Relaxed structures from a DFT study of interstitial H near the interface of SiO2 on the polar faces of 4H-SiC

They can include metastable forms and reference structures, such as a clean host or a free molecule. Learned potentials proposed many of the starting structures, and made any amorphous part.

A periodic cell (C91H9O63Si120, charge +1), relaxed in r2SCAN:
283
Lattice="11.0972 0 0 -0.4268 11.089 0 -0.8096 0.6209 25.9901" pbc="T T T"
C 4.065 4.641 0.496
C 2.957 7.602 0.496
C 4.933 1.628 0.635
H 3.842 8.269 0.567
C 7.968 1.054 0.732
C 1.888 2.386 0.745
C 0.966 5.306 0.706
C 6.188 6.846 0.698
C 8.265 9.034 0.695
C 2.317 10.553 0.737
C 10.849 0.117 0.754
C 10.015 3.054 0.776
C 7.032 3.887 0.768
C 9.191 6.056 0.796
C 0.127 8.294 0.792
C 5.331 9.826 0.8
Si 3.627 2.894 1.229
Si 2.749 5.823 1.169
Si 6.595 2.175 1.346
Si 5.739 5.111 1.299
Si 1.807 8.844 1.331
Si 7.071 10.353 1.285
Si 1.459 0.668 1.368
Si 0.605 3.581 1.373
Si 8.739 4.312 1.384
Si -0.228 6.583 1.43
Si 7.904 7.318 1.355
Si 9.964 9.515 1.378
Si 4.026 11.047 1.361
Si 9.643 1.375 1.495
Si 5.207 8.137 1.492
C 2.762 5.852 3.112
C 1.474 0.671 3.248
C 6.599 2.152 3.23
C 3.626 2.9 3.155
C 5.737 5.111 3.192
C 7.889 7.322 3.234
C 1.908 8.804 3.212
C 7.047 10.318 3.199
C 4.04 11.038 3.233
C 9.609 1.394 3.326
C 0.626 3.615 3.25
C 8.741 4.359 3.254
C -0.216 6.573 3.28
C 4.901 8.071 3.262
C 10.002 9.527 3.256
Si 5.315 3.383 3.847
Si 2.345 4.126 3.82
Si 4.456 6.322 3.838
Si 1.5 7.073 3.85
Si 6.177 0.435 3.868
Si 3.187 1.183 3.857
Si 0.218 1.901 3.919
Si 8.304 2.636 3.892
Si 10.451 4.845 3.891
Si 7.449 5.592 3.861
Si 9.598 7.808 3.895
Si 6.64 8.585 3.883
Si 3.601 9.322 3.868
Si 0.622 10.034 3.881
Si 8.74 10.763 3.91
C 5.318 3.383 5.742
C 2.349 4.129 5.727
C 7.448 5.599 5.745
C 4.459 6.344 5.729
C 1.499 7.076 5.741
C 6.175 0.419 5.754
C 3.189 1.175 5.755
C 0.207 1.901 5.79
C 8.302 2.635 5.768
C 10.448 4.852 5.766
C 9.592 7.81 5.771
C 6.602 8.57 5.755
C 3.611 9.305 5.753
C 0.628 10.033 5.77
C 8.731 10.76 5.783
Si 1.487 0.673 6.408
Si 9.586 1.402 6.395
Si 6.591 2.142 6.386
Si 3.618 2.896 6.391
Si 0.645 3.632 6.386
Si 8.734 4.363 6.38
Si 5.736 5.111 6.37
Si 2.765 5.846 6.389
Si -0.21 6.579 6.378
Si 7.877 7.326 6.379
Si 4.888 8.069 6.381
Si 1.911 8.8 6.395
Si 10.017 9.536 6.408
Si 7.024 10.288 6.412
Si 4.041 11.03 6.397
C 5.731 5.116 8.247
C -0.207 6.586 8.249
C 7.868 7.336 8.245
C 1.483 0.675 8.292
C 9.582 1.397 8.262
C 6.586 2.132 8.263
C 3.617 2.89 8.285
C 0.649 3.633 8.26
C 8.736 4.362 8.251
C 2.763 5.846 8.281
C 4.89 8.068 8.268
C 1.911 8.801 8.279
C 10.016 9.54 8.285
C 7.019 10.286 8.294
C 4.038 11.025 8.287
Si 6.997 3.862 8.849
Si 9.168 6.117 8.839
Si 7.879 0.925 8.928
Si 4.886 1.657 8.948
Si 1.914 2.406 8.933
Si 10.044 3.112 8.861
Si 4.037 4.613 8.927
Si 1.057 5.35 8.921
Si 6.168 6.835 8.9
Si 3.191 7.57 8.926
Si 0.202 8.305 8.911
Si 8.302 9.051 8.916
Si 5.312 9.789 8.932
Si 2.334 10.527 8.924
Si -0.66 11.272 8.918
C 10.053 3.1 10.719
C 6.987 3.853 10.696
C 9.165 6.123 10.684
C 7.88 0.928 10.833
C 1.91 2.414 10.835
C 4.04 4.614 10.83
C 1.054 5.348 10.827
C 6.168 6.834 10.793
C 3.194 7.572 10.827
C 0.195 8.3 10.798
C 8.298 9.05 10.805
C 5.311 9.788 10.831
C 2.328 10.528 10.808
C -0.666 11.279 10.806
C 4.882 1.655 10.872
Si 8.734 4.359 11.119
Si 1.474 0.68 11.421
Si 5.773 5.097 11.405
Si -0.255 6.566 11.412
Si 7.884 7.303 11.403
Si 1.898 8.804 11.431
Si 10.016 9.548 11.41
Si 9.589 1.431 11.467
Si 6.607 2.168 11.465
Si 3.603 2.906 11.511
Si 0.606 3.627 11.469
Si 2.766 5.848 11.468
Si 4.902 8.064 11.477
Si 7.022 10.284 11.453
Si 4.023 11.002 11.489
C 8.739 4.342 12.841
C 1.477 0.682 13.276
C 5.815 5.084 13.284
C -0.285 6.538 13.312
C 7.9 7.275 13.297
C 1.877 8.801 13.303
C 10.017 9.563 13.278
C 7.021 10.283 13.338
C 9.584 1.457 13.442
C 6.619 2.179 13.397
C 0.565 3.63 13.42
C 2.783 5.863 13.372
C 4.918 8.058 13.417
C 4.018 10.983 13.407
C 3.583 2.925 13.47
Si 7.636 5.442 13.817
Si 8.355 2.883 13.9
Si 10.195 4.797 13.869
Si 4.553 6.302 13.94
Si 1.42 7.077 13.911
Si 9.596 7.82 13.864
Si 0.618 10.05 13.9
Si 8.729 10.783 13.944
Si 6.167 0.429 13.976
Si 3.164 1.151 13.973
Si 0.226 1.879 14.006
Si 5.347 3.416 13.978
Si 6.66 8.531 13.976
Si 3.554 9.219 14.044
Si 2.246 4.198 14.056
C 8.719 4.412 15.166
H 1.257 7.153 15.357
O 9.535 7.955 15.494
O 0.672 10.22 15.546
O 6.045 0.423 15.59
O 2.96 1.035 15.604
O 5.504 3.624 15.61
O 4.786 6.165 15.57
O 6.982 8.57 15.609
O 8.731 10.528 15.576
O 0.429 1.667 15.667
O 1.99 4.477 15.672
O 3.319 8.941 15.66
Si 8.48 9.016 16.142
Si 1.534 0.554 16.232
H 8.7 4.453 16.252
Si 5.178 4.913 16.538
H 10.396 1.736 17.114
Si 2.389 5.128 17.112
O 2.425 6.744 17.107
Si 3.061 8.241 17.117
Si 6.212 0.74 17.151
O 7.438 1.78 17.306
O 3.871 4.568 17.427
O 6.269 5.276 17.669
O 8.739 8.964 17.709
O 1.654 0.428 17.833
O 4.878 1.446 17.757
O 4.519 8.176 17.796
O 6.07 10.4 17.876
O 10 1.516 17.969
O 2.069 9.104 18.065
O 1.489 4.571 18.339
Si 8.59 2.153 18.377
O 8.717 3.774 18.507
Si 5.562 9.059 18.639
O 8.941 6.478 18.695
Si 8.365 7.978 18.928
Si 1.463 10.328 18.935
O 6.755 8.045 19.037
Si 4.549 2.207 19.153
O 2.984 2.584 19.281
Si 5.876 5.032 19.264
O 5.479 3.476 19.427
Si 8.695 5.072 19.477
O 0.035 10.029 19.621
Si 1.874 3.683 19.653
H 4.827 5.927 19.743
O 8.123 1.467 19.772
O 4.843 9.545 19.992
O 7.225 5.222 20.143
O 0.519 2.98 20.203
O 2.484 10.653 20.177
O 4.953 1.154 20.306
O 9.006 8.593 20.265
O 9.798 4.864 20.636
Si 4.039 10.754 20.671
Si 10.052 9.707 20.772
O 2.435 4.623 20.886
Si 8.643 1.175 21.264
Si -0.53 3.594 21.288
O 9.227 10.996 21.293
O 9.499 2.477 21.731
O 1.004 6.661 21.686
O -0.274 9.019 22.024
O 7.335 0.927 22.212
Si 1.632 5.234 22.156
O 4.496 10.659 22.233
O 0.395 4.208 22.501
Si 0.118 7.605 22.651
Si 5.603 11.526 23.053
O 9.909 6.771 23.153
O 2.515 5.54 23.492
O 5.215 1.586 23.82
O 1.071 7.891 23.935
O 8.807 4.464 24.102
O 4.08 3.709 24.217
O 9.765 2.043 24.313
O 5.068 6 24.316
O 3.886 8.17 24.305
O 6.649 8.263 24.276
O 2.348 10.106 24.285
O 8.688 10.389 24.327
O 6.132 10.667 24.315
O -0.018 11.235 24.323
O 2.616 1.579 24.357
Si 9.571 5.88 24.449
Si 3.658 5.187 24.588
Si 2.343 8.536 24.631
Si 4.067 2.209 24.735
Si 5.3 7.524 24.806
Si 7.296 9.689 24.825
Si 1.484 11.319 24.878
Si 9.619 11.634 24.876
Si 8.793 3.125 25.039
O 7.446 2.137 25.328
O -0.106 5.687 25.267
O 8.54 6.776 25.341
H 0.999 3.019 25.639
H 6.249 4.495 25.664
H -0.694 8.872 25.686
H 4.517 10.393 25.697

A periodic cell (C91H9O63Si120, charge -1), relaxed in r2SCAN:
283
Lattice="11.0972 0 0 -0.4268 11.089 0 -0.8096 0.6209 25.9901" pbc="T T T"
C 4.053 4.595 0.446
C 4.935 1.633 0.636
C 6.21 6.878 0.646
C 3.147 7.663 0.58
C 7.955 1.049 0.733
C 1.006 5.316 0.741
C 8.282 9.035 0.692
C 2.316 10.572 0.748
C 10.849 0.119 0.758
C 1.879 2.386 0.757
C 10.012 3.062 0.783
C 7.012 3.917 0.789
C 9.2 6.072 0.817
C 0.18 8.296 0.8
C 5.297 9.792 0.79
Si 3.625 2.902 1.21
Si 2.835 5.879 1.195
Si 6.593 2.196 1.338
Si 5.678 5.19 1.31
Si 7.864 7.324 1.335
Si 4.864 8.014 1.342
Si 1.896 8.826 1.322
Si 7.02 10.317 1.259
Si 4.042 11.034 1.35
Si 1.459 0.669 1.372
Si 0.611 3.597 1.378
Si 8.723 4.328 1.385
Si -0.207 6.586 1.433
Si 9.981 9.505 1.369
Si 9.629 1.374 1.486
H 4.424 6.331 1.883
C 6.593 2.148 3.232
C 3.617 2.907 3.156
C 5.753 5.09 3.223
C 2.697 5.833 3.167
C 7.87 7.322 3.229
C 4.883 8.106 3.238
C 1.904 8.806 3.224
C 7.036 10.314 3.187
C 4.03 11.044 3.235
C 1.466 0.671 3.256
C 9.598 1.39 3.325
C 0.612 3.606 3.262
C 8.739 4.358 3.263
C -0.232 6.579 3.291
C 9.997 9.525 3.255
Si 4.44 6.341 3.749
Si 6.169 0.429 3.848
Si 3.184 1.187 3.843
Si 5.312 3.387 3.839
Si 2.329 4.127 3.824
Si 6.587 8.577 3.832
Si 0.205 1.897 3.911
Si 8.294 2.637 3.881
Si 10.444 4.847 3.884
Si 7.439 5.592 3.854
Si 1.484 7.073 3.856
Si 9.573 7.806 3.879
Si 3.607 9.314 3.858
Si 0.619 10.027 3.869
Si 8.723 10.754 3.888
C 5.308 3.379 5.748
C 2.339 4.122 5.741
C 4.451 6.345 5.713
C 6.591 8.568 5.739
C 6.167 0.418 5.751
C 3.181 1.175 5.756
C 0.196 1.899 5.792
C 8.293 2.634 5.769
C 10.441 4.852 5.771
C 7.444 5.6 5.752
C 1.486 7.081 5.756
C 9.581 7.811 5.769
C 3.601 9.308 5.761
C 0.618 10.033 5.772
C 8.721 10.758 5.776
Si 5.721 5.119 6.346
Si 1.478 0.671 6.395
Si 9.575 1.398 6.38
Si 6.581 2.139 6.372
Si 3.61 2.894 6.383
Si 0.637 3.631 6.378
Si 8.725 4.365 6.369
Si 2.767 5.849 6.368
Si -0.22 6.583 6.369
Si 7.862 7.33 6.361
Si 4.879 8.06 6.355
Si 1.904 8.802 6.386
Si 10.007 9.535 6.392
Si 7.011 10.278 6.389
Si 4.033 11.027 6.382
C 5.723 5.114 8.244
C 7.86 7.336 8.243
C 1.476 0.674 8.293
C 9.574 1.395 8.26
C 6.579 2.13 8.262
C 3.61 2.888 8.29
C 0.639 3.631 8.263
C 8.728 4.36 8.254
C 2.755 5.845 8.28
C -0.218 6.585 8.252
C 4.883 8.067 8.265
C 1.903 8.802 8.284
C 10.008 9.539 8.284
C 7.011 10.284 8.289
C 4.031 11.025 8.288
Si 6.988 3.862 8.836
Si 9.158 6.117 8.829
Si 7.871 0.921 8.914
Si 4.88 1.655 8.937
Si 1.906 2.405 8.923
Si 10.035 3.11 8.852
Si 4.03 4.613 8.914
Si 1.05 5.35 8.908
Si 6.159 6.834 8.886
Si 3.186 7.569 8.912
Si 0.194 8.305 8.901
Si 8.293 9.049 8.903
Si 5.305 9.786 8.917
Si 2.328 10.527 8.914
Si -0.667 11.27 8.906
C 10.046 3.098 10.718
C 6.98 3.851 10.694
C 9.157 6.122 10.683
C 7.874 0.925 10.831
C 1.903 2.412 10.835
C 4.034 4.612 10.829
C 1.047 5.346 10.825
C 6.161 6.833 10.79
C 3.188 7.571 10.826
C 0.189 8.299 10.797
C 8.292 9.048 10.803
C 5.305 9.787 10.829
C 2.323 10.528 10.808
C -0.672 11.277 10.804
C 4.877 1.653 10.873
Si 8.727 4.357 11.109
Si 1.468 0.678 11.414
Si 5.766 5.095 11.394
Si -0.262 6.564 11.402
Si 7.877 7.302 11.393
Si 1.892 8.802 11.422
Si 10.009 9.546 11.402
Si 7.016 10.282 11.444
Si 9.583 1.428 11.456
Si 6.601 2.167 11.454
Si 3.597 2.904 11.501
Si 0.599 3.624 11.459
Si 2.76 5.847 11.457
Si 4.897 8.063 11.465
Si 4.018 11 11.481
C 8.733 4.34 12.836
C 1.472 0.679 13.275
C 5.81 5.082 13.28
C -0.29 6.536 13.309
C 7.895 7.273 13.295
C 1.873 8.799 13.301
C 10.011 9.561 13.276
C 7.016 10.281 13.337
C 9.58 1.454 13.442
C 6.615 2.178 13.393
C 0.56 3.628 13.418
C 2.778 5.861 13.368
C 4.914 8.056 13.415
C 4.014 10.982 13.407
C 3.578 2.922 13.469
Si 7.631 5.44 13.809
Si 8.35 2.881 13.893
Si 10.19 4.795 13.862
Si 4.548 6.3 13.931
Si 1.416 7.075 13.905
Si 9.591 7.817 13.858
Si 0.613 10.047 13.895
Si 8.724 10.78 13.94
Si 6.163 0.428 13.97
Si 3.159 1.149 13.969
Si 0.221 1.876 14.002
Si 5.342 3.413 13.97
Si 2.242 4.196 14.047
Si 6.656 8.528 13.972
Si 3.551 9.218 14.038
C 8.713 4.41 15.161
H 1.255 7.15 15.352
O 9.532 7.949 15.492
O 0.667 10.214 15.544
O 6.049 0.428 15.588
O 2.956 1.029 15.603
O 5.502 3.623 15.606
O 4.782 6.163 15.565
O 6.981 8.566 15.608
O 8.727 10.522 15.576
O 0.428 1.662 15.666
O 1.989 4.479 15.666
O 3.32 8.942 15.658
Si 8.479 9.011 16.142
Si 1.53 0.547 16.231
H 8.693 4.45 16.247
Si 5.177 4.912 16.53
Si 6.213 0.741 17.149
H 10.39 1.745 17.093
Si 2.389 5.128 17.104
O 2.432 6.745 17.106
Si 3.074 8.24 17.115
O 7.437 1.781 17.315
O 3.871 4.567 17.42
O 6.267 5.278 17.662
O 8.746 8.957 17.71
O 4.875 1.443 17.75
O 4.54 8.167 17.781
O 1.225 11.503 17.832
O 6.077 10.398 17.867
O 10.002 1.518 17.951
O 2.091 9.103 18.071
O 1.484 4.569 18.323
Si 8.595 2.146 18.385
O 8.715 3.769 18.513
Si 5.57 9.059 18.634
O 8.939 6.475 18.696
Si 8.383 7.981 18.942
Si 1.472 10.322 18.945
O 6.77 8.058 19.047
Si 4.544 2.204 19.148
O 2.981 2.591 19.27
Si 5.875 5.029 19.258
O 5.479 3.473 19.411
Si 8.697 5.069 19.483
Si 1.869 3.692 19.649
O 0.05 10.011 19.633
H 4.825 5.924 19.734
O 8.144 1.447 19.773
O 4.83 9.545 19.969
O 7.222 5.22 20.137
O 0.514 2.985 20.187
O 2.492 10.662 20.178
O 4.954 1.153 20.296
O 9.04 8.58 20.275
O 9.798 4.861 20.637
Si 4.048 10.753 20.68
Si 10.086 9.687 20.812
O 2.427 4.642 20.862
Si 8.656 1.159 21.277
Si -0.522 3.594 21.294
O 9.245 10.982 21.294
O 9.511 2.47 21.718
O 1.043 6.686 21.73
O -0.225 9.022 22.056
O 7.338 0.921 22.2
Si 1.652 5.242 22.167
O 4.529 10.643 22.219
O 0.411 4.208 22.485
Si 0.207 7.635 22.747
Si 5.618 11.509 23.075
O 9.978 6.802 23.202
O 2.543 5.496 23.483
O 5.202 1.55 23.818
O 1.177 7.928 24.003
O 8.85 4.473 24.095
O 4.154 3.7 24.178
O 3.955 8.22 24.248
O 6.696 8.263 24.223
O 9.758 2.044 24.313
O 5.074 6.011 24.269
O 2.384 10.148 24.296
O 8.715 10.388 24.32
O 6.17 10.662 24.314
O -0.001 11.261 24.323
O 2.613 1.614 24.362
Si 9.605 5.889 24.483
Si 3.695 5.165 24.59
Si 4.078 2.217 24.744
Si 2.456 8.593 24.746
Si 5.34 7.528 24.792
Si 7.327 9.67 24.828
Si 1.5 11.34 24.896
Si 9.632 11.639 24.887
Si 8.795 3.138 25.049
O 7.44 2.156 25.319
O -0.078 5.688 25.289
O 8.55 6.771 25.352
H 0.984 3.02 25.653
H 6.238 4.528 25.683
H -0.651 8.864 25.695
H 4.454 10.427 25.687

A periodic cell (C91H9O63Si120, charge -1), relaxed in r2SCAN:
283
Lattice="11.0972 0 0 -0.4268 11.089 0 -0.8096 0.6209 25.9901" pbc="T T T"
C 4.064 4.624 0.503
C 4.93 1.621 0.645
C 3.163 7.581 0.58
C 7.965 1.049 0.736
C 0.971 5.303 0.725
C 6.147 6.876 0.703
C 8.293 9.029 0.696
C 5.352 9.832 0.732
C 2.292 10.592 0.716
C 10.849 0.117 0.752
C 1.886 2.392 0.758
C 10.016 3.056 0.779
C 7.034 3.893 0.775
C 9.189 6.074 0.813
C 0.219 8.301 0.812
Si 3.634 2.887 1.229
Si 2.757 5.848 1.152
Si 6.588 2.173 1.339
Si 5.74 5.142 1.287
Si 7.845 7.325 1.342
Si 4.828 8.137 1.346
Si 7.049 10.324 1.26
Si 1.458 0.668 1.363
Si 0.607 3.585 1.378
Si 8.738 4.323 1.383
Si -0.214 6.602 1.427
Si 1.976 8.839 1.371
Si 10.005 9.495 1.368
Si 4.024 10.981 1.363
Si 9.636 1.368 1.487
H 3.579 9.287 1.986
C 2.753 5.847 3.122
C 6.601 2.153 3.231
C 3.62 2.904 3.16
C 5.733 5.104 3.192
C 7.886 7.318 3.23
C 4.918 8.039 3.241
C 7.034 10.311 3.188
C 1.47 0.667 3.253
C 9.604 1.389 3.325
C 0.62 3.61 3.259
C 8.738 4.356 3.259
C -0.223 6.565 3.285
C 1.853 8.791 3.269
C 9.995 9.526 3.255
C 4.047 11.077 3.255
Si 3.189 1.184 3.85
Si 5.313 3.384 3.832
Si 2.344 4.131 3.81
Si 7.439 5.596 3.845
Si 4.458 6.336 3.82
Si 6.6 8.563 3.834
Si 3.605 9.304 3.762
Si 6.172 0.435 3.854
Si 0.215 1.895 3.91
Si 8.3 2.634 3.879
Si 10.445 4.845 3.882
Si 1.49 7.071 3.852
Si 9.587 7.804 3.877
Si 0.61 10.024 3.881
Si 8.723 10.75 3.887
C 5.315 3.38 5.741
C 2.344 4.125 5.731
C 7.443 5.597 5.744
C 4.454 6.339 5.731
C 6.597 8.568 5.739
C 3.609 9.304 5.731
C 6.175 0.418 5.754
C 3.182 1.175 5.76
C 0.201 1.899 5.791
C 8.298 2.633 5.767
C 10.443 4.85 5.768
C 1.494 7.068 5.753
C 9.588 7.809 5.768
C 0.619 10.036 5.78
C 8.726 10.757 5.776
Si 1.482 0.671 6.398
Si 9.58 1.397 6.378
Si 6.587 2.136 6.37
Si 3.613 2.892 6.378
Si 0.641 3.63 6.373
Si 8.728 4.362 6.366
Si 5.729 5.111 6.354
Si 2.764 5.843 6.378
Si -0.213 6.58 6.367
Si 7.867 7.33 6.357
Si 4.878 8.075 6.35
Si 1.919 8.802 6.369
Si 10.013 9.534 6.393
Si 7.017 10.279 6.389
Si 4.035 11.015 6.369
C 5.729 5.113 8.245
C -0.213 6.584 8.249
C 7.864 7.334 8.24
C 1.48 0.674 8.294
C 9.578 1.395 8.258
C 6.583 2.13 8.26
C 3.615 2.889 8.285
C 0.645 3.631 8.259
C 8.732 4.36 8.25
C 2.761 5.843 8.283
C 4.887 8.067 8.261
C 1.908 8.8 8.275
C 10.011 9.538 8.284
C 7.016 10.283 8.288
C 4.035 11.023 8.281
Si 10.04 3.11 8.848
Si 6.993 3.861 8.837
Si 9.163 6.117 8.827
Si 7.875 0.92 8.912
Si 4.883 1.652 8.931
Si 1.911 2.404 8.921
Si 4.035 4.611 8.915
Si 1.054 5.35 8.908
Si 6.163 6.835 8.883
Si 3.19 7.57 8.91
Si 0.201 8.305 8.896
Si 8.297 9.049 8.901
Si 5.308 9.786 8.914
Si 2.333 10.525 8.909
Si -0.663 11.269 8.905
C 10.051 3.098 10.715
C 6.985 3.852 10.693
C 9.162 6.122 10.681
C 7.878 0.926 10.829
C 1.908 2.413 10.833
C 4.038 4.612 10.828
C 1.051 5.346 10.824
C 6.166 6.833 10.788
C 3.192 7.571 10.824
C 0.193 8.299 10.794
C 8.296 9.048 10.802
C 5.309 9.787 10.826
C 2.327 10.527 10.804
C -0.668 11.277 10.803
C 4.88 1.653 10.869
Si 8.732 4.357 11.107
Si 1.472 0.678 11.41
Si 5.771 5.096 11.392
Si -0.258 6.565 11.4
Si 7.881 7.302 11.391
Si 1.896 8.803 11.419
Si 10.013 9.545 11.399
Si 7.019 10.282 11.441
Si 9.587 1.428 11.453
Si 6.605 2.167 11.452
Si 3.601 2.904 11.5
Si 0.604 3.625 11.457
Si 2.764 5.847 11.456
Si 4.901 8.063 11.463
Si 4.021 11.001 11.477
C 8.738 4.341 12.834
C 1.476 0.68 13.272
C 5.814 5.083 13.278
C -0.287 6.537 13.307
C 7.899 7.274 13.293
C 1.876 8.8 13.299
C 10.015 9.561 13.273
C 7.019 10.282 13.334
C 9.583 1.455 13.438
C 6.618 2.179 13.391
C 0.564 3.629 13.416
C 2.781 5.862 13.367
C 4.917 8.057 13.412
C 4.018 10.983 13.404
C 3.582 2.923 13.469
Si 7.635 5.441 13.807
Si 8.354 2.882 13.89
Si 10.194 4.796 13.86
Si 4.552 6.302 13.929
Si 1.419 7.076 13.902
Si 9.594 7.818 13.856
Si 0.616 10.048 13.892
Si 8.727 10.781 13.936
Si 6.167 0.429 13.967
Si 3.162 1.149 13.966
Si 0.225 1.877 13.997
Si 5.346 3.415 13.968
Si 2.246 4.197 14.047
Si 6.659 8.53 13.969
Si 3.554 9.219 14.036
C 8.718 4.41 15.159
H 1.258 7.152 15.35
O 9.535 7.951 15.49
O 0.669 10.215 15.541
O 6.053 0.429 15.585
O 2.958 1.028 15.601
O 5.507 3.626 15.604
O 4.786 6.166 15.562
O 6.983 8.568 15.606
O 8.731 10.524 15.572
O 0.431 1.665 15.662
O 1.99 4.481 15.668
O 3.322 8.946 15.657
Si 8.481 9.013 16.138
Si 1.531 0.549 16.228
H 8.698 4.452 16.245
Si 5.181 4.916 16.528
Si 6.214 0.749 17.145
H 10.396 1.76 17.08
Si 2.393 5.133 17.105
O 2.436 6.75 17.102
Si 3.073 8.247 17.114
O 7.441 1.786 17.309
O 3.875 4.571 17.418
O 4.877 1.461 17.738
O 6.27 5.284 17.659
O 8.746 8.963 17.707
O 4.536 8.177 17.785
O 1.224 11.507 17.829
O 10.01 1.535 17.939
O 6.07 10.409 17.872
O 2.085 9.107 18.069
O 1.493 4.583 18.331
Si 8.601 2.155 18.376
O 8.716 3.777 18.51
Si 5.567 9.068 18.639
O 8.94 6.483 18.695
Si 8.38 7.989 18.94
Si 1.47 10.327 18.943
O 6.768 8.065 19.045
Si 4.547 2.214 19.141
O 2.984 2.6 19.27
Si 5.878 5.038 19.256
O 5.482 3.482 19.411
Si 8.699 5.077 19.482
O 0.049 10.018 19.636
Si 1.876 3.702 19.656
H 4.829 5.934 19.73
O 8.156 1.45 19.763
O 4.833 9.549 19.98
O 7.224 5.228 20.136
O 0.519 2.994 20.189
O 2.492 10.669 20.173
O 4.96 1.157 20.28
O 9.035 8.589 20.273
O 9.801 4.869 20.635
Si 4.047 10.764 20.678
Si 10.083 9.693 20.813
O 2.434 4.644 20.878
Si 8.658 1.169 21.271
Si -0.52 3.602 21.293
O 9.244 10.988 21.298
O 9.512 2.478 21.713
O 1.042 6.686 21.735
O -0.232 9.019 22.054
O 7.334 0.943 22.186
Si 1.653 5.245 22.179
O 4.515 10.673 22.221
O 0.41 4.212 22.491
Si 0.193 7.631 22.746
Si 5.621 11.529 23.068
O 9.963 6.792 23.191
O 2.533 5.505 23.506
O 5.222 1.572 23.832
O 1.152 7.912 24.012
O 8.836 4.465 24.092
O 4.116 3.701 24.216
O 3.944 8.201 24.245
O 2.629 1.586 24.338
O 9.755 2.036 24.305
O 5.072 6.001 24.309
O 6.678 8.246 24.28
O 2.366 10.114 24.316
O 8.719 10.373 24.322
O 6.188 10.652 24.277
O -0.006 11.26 24.287
Si 9.59 5.883 24.473
Si 3.683 5.174 24.614
Si 4.074 2.206 24.76
Si 5.314 7.524 24.834
Si 2.443 8.557 24.754
Si 7.328 9.666 24.836
Si 1.489 11.33 24.883
Si 9.636 11.63 24.878
Si 8.798 3.128 25.045
O 7.444 2.151 25.323
O -0.092 5.671 25.279
O 8.549 6.768 25.35
H 4.536 10.467 25.632
H 0.998 3.022 25.653
H 6.256 4.504 25.671
H -0.609 8.875 25.706
